Relaxed structures from a DFT study of Al(CH3)2Cl adsorbed on Al-terminated Al3Ti(110)

They can include metastable forms and reference structures, such as a clean host or a free molecule. Learned potentials proposed many of the starting structures, and made any amorphous part.

A slab (Al67C2ClH6Ti18), relaxed in rev-vdW-DF2 with the first 48 atoms held:
94
Lattice="10.842 0 0 -2.7105 12.9145 0 0 0 25" pbc="T T F"
Al 1.355 2.152 6
Al 4.066 2.152 6
Al 6.776 2.152 6
Al 9.487 2.152 6
Al -1.355 6.457 6
Al 1.355 6.457 6
Al 4.066 6.457 6
Al 6.776 6.457 6
Al -1.355 10.762 6
Al 1.355 10.762 6
Al 4.066 10.762 6
Al 6.776 10.762 6
Al 0 0 7.355
Ti 2.711 0 7.355
Al 5.421 0 7.355
Ti 8.132 0 7.355
Ti 0 4.305 7.355
Al 2.71 4.305 7.355
Ti 5.421 4.305 7.355
Al 8.132 4.305 7.355
Al 0 8.61 7.355
Ti 2.711 8.61 7.355
Al 5.421 8.61 7.355
Ti 8.131 8.61 7.355
Al 1.355 2.152 8.71
Al 4.066 2.152 8.71
Al 6.776 2.152 8.71
Al 9.487 2.152 8.71
Al -1.355 6.457 8.71
Al 1.355 6.457 8.71
Al 4.066 6.457 8.71
Al 6.776 6.457 8.71
Al -1.355 10.762 8.71
Al 1.355 10.762 8.71
Al 4.066 10.762 8.71
Al 6.776 10.762 8.71
Ti 0 0 10.066
Al 2.711 0 10.066
Ti 5.421 0 10.066
Al 8.132 0 10.066
Al 0 4.305 10.066
Ti 2.71 4.305 10.066
Al 5.421 4.305 10.066
Ti 8.132 4.305 10.066
Ti 0 8.61 10.066
Al 2.711 8.61 10.066
Ti 5.421 8.61 10.066
Al 8.131 8.61 10.066
Al 4.065 2.152 11.364
Al 6.775 2.153 11.405
Al 9.486 2.15 11.366
Al 4.059 6.448 11.404
Al 1.347 6.457 11.405
Al 6.769 6.459 11.411
Al 9.482 6.461 11.41
Al -1.347 10.765 11.428
Al 1.36 10.763 11.379
Al 4.072 10.756 11.404
Al 6.784 10.764 11.384
Al 1.361 2.151 11.497
Ti -0.022 4.306 12.761
Ti 5.419 4.303 12.774
Ti 2.709 8.595 12.777
Ti 8.12 8.621 12.784
Ti 0.042 12.908 12.796
Ti 5.431 12.908 12.771
Al 2.751 12.909 12.914
Al 0.024 0.012 12.977
Al 2.692 4.256 12.968
Al 8.121 4.325 12.961
Al -0.015 8.624 12.988
Al 5.412 8.591 12.957
Al 4.123 2.16 13.968
Al 9.459 2.154 13.99
Al 1.411 10.717 13.984
Al 6.749 10.748 14.017
Al 6.789 2.15 14.056
Al 1.342 6.428 14.058
Al 4.056 6.447 14.056
Al 6.773 6.46 14.068
Al 9.482 6.459 14.066
Al 4.077 10.757 14.06
Al -1.393 10.752 14.177
Al 1.35 2.164 14.365
Al 0.293 12.822 15.46
C 1.305 2.444 16.369
Cl -1.31 11.321 16.474
H 0.635 3.3 16.551
H 2.288 2.694 16.798
H 4.89 0.997 16.904
H 0.896 1.583 16.925
C 4.069 0.284 17.077
H 1.801 12.261 17.453
H 3.425 0.689 17.874

A slab (Al67C2ClH6Ti18), relaxed in rev-vdW-DF2 with the first 48 atoms held:
94
Lattice="10.842 0 0 -2.7105 12.9145 0 0 0 25" pbc="T T F"
Al 1.355 2.152 6
Al 4.066 2.152 6
Al 6.776 2.152 6
Al 9.487 2.152 6
Al -1.355 6.457 6
Al 1.355 6.457 6
Al 4.066 6.457 6
Al 6.776 6.457 6
Al -1.355 10.762 6
Al 1.355 10.762 6
Al 4.066 10.762 6
Al 6.776 10.762 6
Al 0 0 7.355
Ti 2.711 0 7.355
Al 5.421 0 7.355
Ti 8.132 0 7.355
Ti 0 4.305 7.355
Al 2.71 4.305 7.355
Ti 5.421 4.305 7.355
Al 8.132 4.305 7.355
Al 0 8.61 7.355
Ti 2.711 8.61 7.355
Al 5.421 8.61 7.355
Ti 8.131 8.61 7.355
Al 1.355 2.152 8.71
Al 4.066 2.152 8.71
Al 6.776 2.152 8.71
Al 9.487 2.152 8.71
Al -1.355 6.457 8.71
Al 1.355 6.457 8.71
Al 4.066 6.457 8.71
Al 6.776 6.457 8.71
Al -1.355 10.762 8.71
Al 1.355 10.762 8.71
Al 4.066 10.762 8.71
Al 6.776 10.762 8.71
Ti 0 0 10.066
Al 2.711 0 10.066
Ti 5.421 0 10.066
Al 8.132 0 10.066
Al 0 4.305 10.066
Ti 2.71 4.305 10.066
Al 5.421 4.305 10.066
Ti 8.132 4.305 10.066
Ti 0 8.61 10.066
Al 2.711 8.61 10.066
Ti 5.421 8.61 10.066
Al 8.131 8.61 10.066
Al 1.359 2.157 11.38
Al 4.063 2.15 11.409
Al 6.776 2.154 11.408
Al 9.492 2.151 11.408
Al 1.353 6.465 11.407
Al 4.059 6.453 11.409
Al 6.775 6.452 11.407
Al 9.481 6.46 11.403
Al 1.352 10.772 11.402
Al 4.063 10.763 11.37
Al 6.769 10.763 11.358
Al -1.359 10.763 11.48
Ti 8.109 8.602 12.745
Ti 8.132 0 12.768
Ti -0.008 4.317 12.784
Ti 5.417 4.299 12.791
Ti 2.714 8.622 12.771
Ti 0.003 12.91 12.809
Al 5.414 8.571 12.945
Al 2.724 12.895 12.91
Al 2.705 4.309 12.972
Al 8.125 4.313 12.974
Al -0.008 8.68 12.989
Al 8.129 12.873 12.981
Al 1.312 2.184 13.996
Al 4.081 2.155 14.04
Al 4.097 10.749 13.998
Al 6.734 10.752 13.974
Al 6.776 2.143 14.065
Al 9.472 2.154 14.058
Al -1.362 6.487 14.053
Al 1.351 6.48 14.059
Al 4.051 6.466 14.068
Al 6.774 6.464 14.064
Al 1.421 10.77 14.135
Al -1.404 10.694 14.332
Al 0.036 12.886 15.495
C -1.654 10.356 16.319
H 8.744 9.347 16.369
Cl 1.708 11.462 16.427
H 8.469 11.059 16.772
H -0.74 10.352 16.93
H 0.973 1.158 16.979
C 1.966 0.71 17.149
H 2.62 1.5 17.553
H -0.849 12.847 17.92

A slab (Al67C2ClH6Ti18), relaxed in rev-vdW-DF2 with the first 48 atoms held:
94
Lattice="10.842 0 0 -2.7105 12.9145 0 0 0 25" pbc="T T F"
Al 1.355 2.152 6
Al 4.066 2.152 6
Al 6.776 2.152 6
Al 9.487 2.152 6
Al -1.355 6.457 6
Al 1.355 6.457 6
Al 4.066 6.457 6
Al 6.776 6.457 6
Al -1.355 10.762 6
Al 1.355 10.762 6
Al 4.066 10.762 6
Al 6.776 10.762 6
Al 0 0 7.355
Ti 2.711 0 7.355
Al 5.421 0 7.355
Ti 8.132 0 7.355
Ti 0 4.305 7.355
Al 2.71 4.305 7.355
Ti 5.421 4.305 7.355
Al 8.132 4.305 7.355
Al 0 8.61 7.355
Ti 2.711 8.61 7.355
Al 5.421 8.61 7.355
Ti 8.131 8.61 7.355
Al 1.355 2.152 8.71
Al 4.066 2.152 8.71
Al 6.776 2.152 8.71
Al 9.487 2.152 8.71
Al -1.355 6.457 8.71
Al 1.355 6.457 8.71
Al 4.066 6.457 8.71
Al 6.776 6.457 8.71
Al -1.355 10.762 8.71
Al 1.355 10.762 8.71
Al 4.066 10.762 8.71
Al 6.776 10.762 8.71
Ti 0 0 10.066
Al 2.711 0 10.066
Ti 5.421 0 10.066
Al 8.132 0 10.066
Al 0 4.305 10.066
Ti 2.71 4.305 10.066
Al 5.421 4.305 10.066
Ti 8.132 4.305 10.066
Ti 0 8.61 10.066
Al 2.711 8.61 10.066
Ti 5.421 8.61 10.066
Al 8.131 8.61 10.066
Al 1.354 2.157 11.406
Al 4.068 2.155 11.405
Al 6.776 2.152 11.407
Al 9.487 2.154 11.408
Al 1.36 6.45 11.409
Al 4.06 6.45 11.406
Al -1.353 6.456 11.412
Al 6.774 6.455 11.411
Al -1.352 10.765 11.408
Al 1.359 10.763 11.397
Al 4.063 10.762 11.399
Al 6.775 10.763 11.409
Ti 2.711 0.016 12.791
Ti 8.133 0.003 12.787
Ti -0.007 4.309 12.768
Ti 5.427 4.31 12.768
Ti 2.711 8.601 12.797
Ti 8.131 8.612 12.781
Al 2.71 4.34 12.901
Al 0.001 0.011 12.975
Al 5.421 0.007 12.979
Al 8.131 4.309 12.961
Al -0.006 8.615 12.958
Al 5.428 8.618 12.955
Al 1.337 10.767 14.033
Al 4.083 10.766 14.034
Al 1.355 2.183 14.059
Al 4.069 2.184 14.061
Al 6.773 2.167 14.06
Al 9.488 2.165 14.061
Al 1.332 6.45 14.121
Al 4.086 6.453 14.116
Al 6.783 6.458 14.066
Al 9.48 6.457 14.068
Al -1.359 10.766 14.06
Al 6.783 10.764 14.061
Al 2.711 8.686 15.724
Cl 2.705 6.033 16.195
H 0.119 8.727 16.358
H 5.303 8.727 16.361
C 1.076 9.026 16.816
C 4.345 9.022 16.819
H 0.99 10.09 17.098
H 4.429 10.085 17.107
H 4.229 8.449 17.757
H 1.191 8.458 17.756

A slab (Al67C2ClH6Ti18), relaxed in rev-vdW-DF2 with the first 48 atoms held:
94
Lattice="10.842 0 0 -2.7105 12.9145 0 0 0 25" pbc="T T F"
Al 1.355 2.152 6
Al 4.066 2.152 6
Al 6.776 2.152 6
Al 9.487 2.152 6
Al -1.355 6.457 6
Al 1.355 6.457 6
Al 4.066 6.457 6
Al 6.776 6.457 6
Al -1.355 10.762 6
Al 1.355 10.762 6
Al 4.066 10.762 6
Al 6.776 10.762 6
Al 0 0 7.355
Ti 2.711 0 7.355
Al 5.421 0 7.355
Ti 8.132 0 7.355
Ti 0 4.305 7.355
Al 2.71 4.305 7.355
Ti 5.421 4.305 7.355
Al 8.132 4.305 7.355
Al 0 8.61 7.355
Ti 2.711 8.61 7.355
Al 5.421 8.61 7.355
Ti 8.131 8.61 7.355
Al 1.355 2.152 8.71
Al 4.066 2.152 8.71
Al 6.776 2.152 8.71
Al 9.487 2.152 8.71
Al -1.355 6.457 8.71
Al 1.355 6.457 8.71
Al 4.066 6.457 8.71
Al 6.776 6.457 8.71
Al -1.355 10.762 8.71
Al 1.355 10.762 8.71
Al 4.066 10.762 8.71
Al 6.776 10.762 8.71
Ti 0 0 10.066
Al 2.711 0 10.066
Ti 5.421 0 10.066
Al 8.132 0 10.066
Al 0 4.305 10.066
Ti 2.71 4.305 10.066
Al 5.421 4.305 10.066
Ti 8.132 4.305 10.066
Ti 0 8.61 10.066
Al 2.711 8.61 10.066
Ti 5.421 8.61 10.066
Al 8.131 8.61 10.066
Al 1.355 2.155 11.367
Al 6.776 2.152 11.361
Al 9.486 2.152 11.404
Al -1.349 6.462 11.406
Al 1.363 6.456 11.383
Al 4.075 6.454 11.426
Al 6.781 6.455 11.382
Al -1.361 10.765 11.408
Al 1.349 10.764 11.407
Al 4.06 10.766 11.408
Al 6.768 10.758 11.406
Al 4.073 2.152 11.498
Ti 2.688 0.003 12.762
Ti 0.011 4.31 12.77
Ti 5.464 4.312 12.796
Ti 2.7 8.607 12.785
Ti 8.131 8.616 12.776
Ti 5.42 12.912 12.776
Al 8.173 4.312 12.913
Al 5.403 0.043 12.971
Al 2.735 4.291 12.976
Al -0.007 8.634 12.963
Al 5.407 8.588 12.982
Al 8.121 12.898 12.958
Al 6.832 2.144 13.966
Al 1.328 2.152 13.991
Al 1.329 6.476 14.016
Al 6.835 6.501 13.987
Al 9.5 2.157 14.052
Al -1.341 6.463 14.063
Al -1.357 10.772 14.065
Al 1.35 10.784 14.063
Al 4.054 10.757 14.061
Al 6.766 10.765 14.061
Al 4.028 6.464 14.174
Al 4.062 2.138 14.368
Al 5.714 4.398 15.46
C 4.021 1.861 16.372
Cl 4.111 5.902 16.472
H 3.353 1.005 16.556
H 5.005 1.614 16.801
H 3.611 2.722 16.927
H 7.593 3.304 16.909
C 6.774 4.02 17.081
H 7.218 4.956 17.457
H 6.128 3.617 17.876
